Relaxed surfaces of La2Si2O7 (Pnma)

Miller indices refer to the conventional cell with roughly a = 14.4 Å, b = 8.8 Å, c = 5.2 Å. A slab's termination, or an adsorbate's site, needn't be the most stable one. Unless it was free, the lattice is the bulk crystal's, which may come from another functional.

A (100) slab (8 La, 28 O and 8 Si atoms), relaxed in r2SCAN:
44
Lattice="5.1281 0 0 0 8.719 0 0 0 29.4236" pbc="T T F"
O 0.095 0.791 7.966
O 0.095 3.569 7.966
Si 0.652 2.18 8.548
O 2.244 2.18 8.883
La 3.506 0.12 9.342
La 3.506 4.239 9.342
O 4.391 6.539 9.721
O 4.932 2.18 10.047
O 1.468 5.163 10.47
O 1.468 7.916 10.47
Si 0.627 6.539 10.599
Si 4.52 2.18 11.651
O 3.671 0.799 11.752
O 3.671 3.56 11.752
O 0.228 6.539 12.24
O 0.717 2.18 12.568
La 1.707 4.411 12.926
La 1.707 8.667 12.926
O 2.876 6.539 13.297
Si 4.445 6.539 13.641
O 4.942 5.189 14.379
O 4.942 7.889 14.379
O 2.378 0.829 15.045
O 2.378 3.53 15.045
Si 1.881 2.18 15.783
O 0.312 2.18 16.126
La 4.271 0.052 16.498
La 4.271 4.308 16.498
O 3.281 6.539 16.855
O 2.792 2.18 17.184
O 1.107 5.159 17.672
O 1.107 7.92 17.672
Si 1.956 6.539 17.773
Si 3.191 2.18 18.824
O 4.032 0.803 18.953
O 4.032 3.556 18.953
O 2.368 6.539 19.377
O 1.827 2.18 19.702
La 0.942 4.48 20.081
La 0.942 8.599 20.081
O 4.808 6.539 20.54
Si 3.216 6.539 20.876
O 2.659 5.15 21.458
O 2.659 7.928 21.458

A (210) slab (16 La, 56 O and 16 Si atoms), relaxed in r2SCAN:
88
Lattice="5.1281 0 0 0 22.645 0 0 0 26.7204" pbc="T T F"
O 1.158 8.623 8.044
O 1.406 19.946 8.044
O 3.143 10.579 8.188
O 4.549 21.902 8.188
O 0.188 2.473 8.604
O 2.376 13.795 8.604
Si 1.883 9.845 8.808
Si 0.681 21.168 8.808
La 3.536 1.039 9.149
La 4.156 12.361 9.149
La 0.751 6.954 9.487
La 1.813 18.277 9.487
O 0.896 10.915 9.56
O 1.668 22.238 9.56
Si 0.698 3.202 9.922
Si 1.866 14.525 9.922
O 0.205 4.75 10.119
O 2.359 16.073 10.119
O 2.278 3.043 10.22
O 2.36 8.996 10.224
O 0.286 14.366 10.22
O 0.204 20.319 10.224
O 2.836 6.527 10.682
O 4.856 17.85 10.682
O 4.802 8.249 11.092
O 2.891 19.571 11.092
O 4.948 2.466 11.169
Si 3.213 8.022 11.236
O 2.744 13.789 11.169
Si 4.48 19.344 11.236
O 3.774 0.206 11.55
O 3.919 11.528 11.55
La 3.395 4.41 11.855
La 0.896 10.247 11.946
La 4.297 15.733 11.855
La 1.668 21.57 11.946
Si 4.522 1.389 12.371
Si 3.17 12.711 12.371
O 2.585 8.407 12.661
O 5.107 19.729 12.661
O 0.727 0.858 13.12
O 1.837 12.181 13.12
O 3.604 2.313 13.331
O 4.088 13.636 13.331
O 1.524 4.401 13.389
O 1.04 15.723 13.389
O 4.401 5.856 13.6
O 3.291 17.179 13.6
O 0.021 9.63 14.06
O 2.543 20.952 14.06
Si 0.606 5.325 14.349
Si 1.958 16.648 14.349
La 3.46 7.789 14.774
La 4.232 19.112 14.774
La 1.733 2.304 14.866
La 0.831 13.626 14.866
O 1.355 6.508 15.171
O 1.209 17.831 15.171
Si 0.648 10.015 15.484
Si 1.916 21.337 15.484
O 0.18 4.248 15.552
O 2.237 9.788 15.629
O 2.384 15.571 15.552
O 0.327 21.111 15.629
O 2.292 0.187 16.038
O 0.272 11.51 16.038
O 2.85 3.671 16.5
O 4.925 9.041 16.497
O 4.842 14.993 16.5
O 2.768 20.363 16.497
O 4.923 1.964 16.601
O 2.769 13.287 16.601
Si 4.43 3.512 16.799
Si 3.262 14.834 16.799
O 3.461 7.121 17.16
La 3.315 11.082 17.233
O 4.232 18.444 17.16
La 4.377 22.405 17.233
La 1.592 5.675 17.571
La 0.972 16.998 17.571
Si 4.448 8.191 17.912
Si 3.245 19.514 17.912
O 4.941 4.241 18.117
O 2.752 15.564 18.117
O 0.579 7.457 18.533
O 1.985 18.78 18.533
O 3.722 9.413 18.676
O 3.97 20.736 18.676

A (310) slab (24 La, 84 O and 24 Si atoms), relaxed in r2SCAN with the first 72 atoms held:
132
Lattice="5.1281 0 0 0 29.8814 0 0 0 31.1193" pbc="T T F"
O 1.454 27.073 12.23
O 2.318 8.662 12.348
O 4.384 28.63 12.263
O 2.81 13.587 12.448
O 0.744 23.5 12.533
O 3.674 25.058 12.566
O 4.946 19.938 12.761
La 3.404 0.911 12.929
La 4.288 15.79 12.895
Si 0.619 28.21 13.023
Si 0.674 3.136 13.337
O 0.182 4.676 13.341
O 4.806 8.159 13.258
O 4.018 11.519 13.341
O 2.242 2.965 13.646
O 2.747 6.448 13.562
Si 3.238 7.989 13.567
O 1.454 29.487 13.563
Si 3.183 12.796 13.881
La 0.84 10.214 13.975
La 1.724 25.216 14.009
O 2.382 21.068 14.143
O 1.11 15.948 14.338
O 3.308 17.506 14.37
O 0.246 27.419 14.456
O 4.882 2.462 14.556
O 1.82 12.376 14.641
O 4.018 13.933 14.674
O 2.747 8.813 14.868
La 3.404 4.666 15.003
La 4.288 19.668 15.037
Si 1.945 17.086 15.131
O 3.674 0.394 15.448
Si 1.89 21.893 15.445
O 2.382 23.433 15.449
O 2.886 26.916 15.366
O 1.11 18.363 15.671
O 4.946 25.205 15.67
Si 4.454 26.746 15.675
O 0.322 21.722 15.753
Si 4.51 1.671 15.988
La 0.84 14.091 16.117
La 1.724 28.97 16.083
O 0.182 9.944 16.251
O 1.454 4.824 16.445
O 4.384 6.381 16.478
O 2.318 16.294 16.563
O 0.744 1.251 16.749
O 2.81 21.219 16.664
O 3.674 2.808 16.782
O 4.946 27.57 16.976
La 3.404 8.543 17.144
La 4.288 23.422 17.11
Si 0.619 5.961 17.238
O 4.806 15.792 17.473
Si 0.674 10.768 17.552
O 0.182 12.308 17.557
O 4.018 19.151 17.556
O 1.454 7.238 17.779
O 2.747 14.081 17.778
Si 3.238 15.621 17.782
O 2.242 10.597 17.861
Si 3.183 20.428 18.096
La 1.724 2.967 18.224
La 0.84 17.846 18.19
O 2.382 28.701 18.359
O 1.11 23.581 18.553
O 3.308 25.138 18.586
O 0.246 5.17 18.671
O 4.882 10.095 18.771
O 1.82 20.008 18.857
O 4.018 21.565 18.889
O 0.148 24.452 7.873
O 4.576 21.182 8.038
O 1.402 19.172 8.22
La 3.529 23.116 8.66
Si 0.687 20.52 8.769
Si 0.648 25.389 9.068
O 0.08 26.89 9.233
O 1.691 21.658 9.373
O 2.232 25.241 9.403
La 1.707 17.739 9.911
O 2.366 13.244 9.966
O 3.096 10.032 10.16
O 1.101 8.048 10.303
O 0.165 19.85 10.27
O 4.891 24.67 10.361
La 3.475 26.764 10.739
La 4.164 11.961 10.805
Si 1.834 9.386 10.863
O 2.417 15.745 11.093
Si 1.891 14.197 11.156
O 2.838 19.231 11.248
O 3.693 22.614 11.249
O 4.912 17.584 11.365
O 0.858 10.529 11.495
O 0.316 14.121 11.516
Si 4.431 19.147 11.469
La 1.695 21.403 11.818
Si 4.509 23.907 11.771
La 0.847 6.613 11.997
O 0.123 2.255 12.103
O 2.687 16.502 19.017
La 3.411 12.143 19.122
Si 1.945 24.732 19.348
La 4.259 27.236 19.301
O 2.88 4.636 19.604
O 3.422 8.228 19.624
Si 1.867 29.491 19.65
O 2.348 1.173 19.754
O 1.129 26.024 19.871
O 0.274 29.407 19.871
O 4.981 3.012 20.026
Si 4.455 4.56 19.963
La 1.6 6.795 20.314
Si 4.399 9.371 20.257
La 0.911 21.875 20.38
O 3.665 10.709 20.817
O 2.327 23.968 20.759
O 2.729 28.788 20.849
O 0.532 8.725 20.959
La 4.271 1.018 21.209
O 4.93 5.512 21.154
O 4.796 23.397 21.716
O 4.255 26.98 21.746
O 2.644 21.748 21.886
Si 3.212 23.249 22.052
Si 3.251 28.118 22.351
La 0.965 25.522 22.46
O 3.966 29.466 22.899
O 2.012 27.456 23.081
O 2.712 24.186 23.246
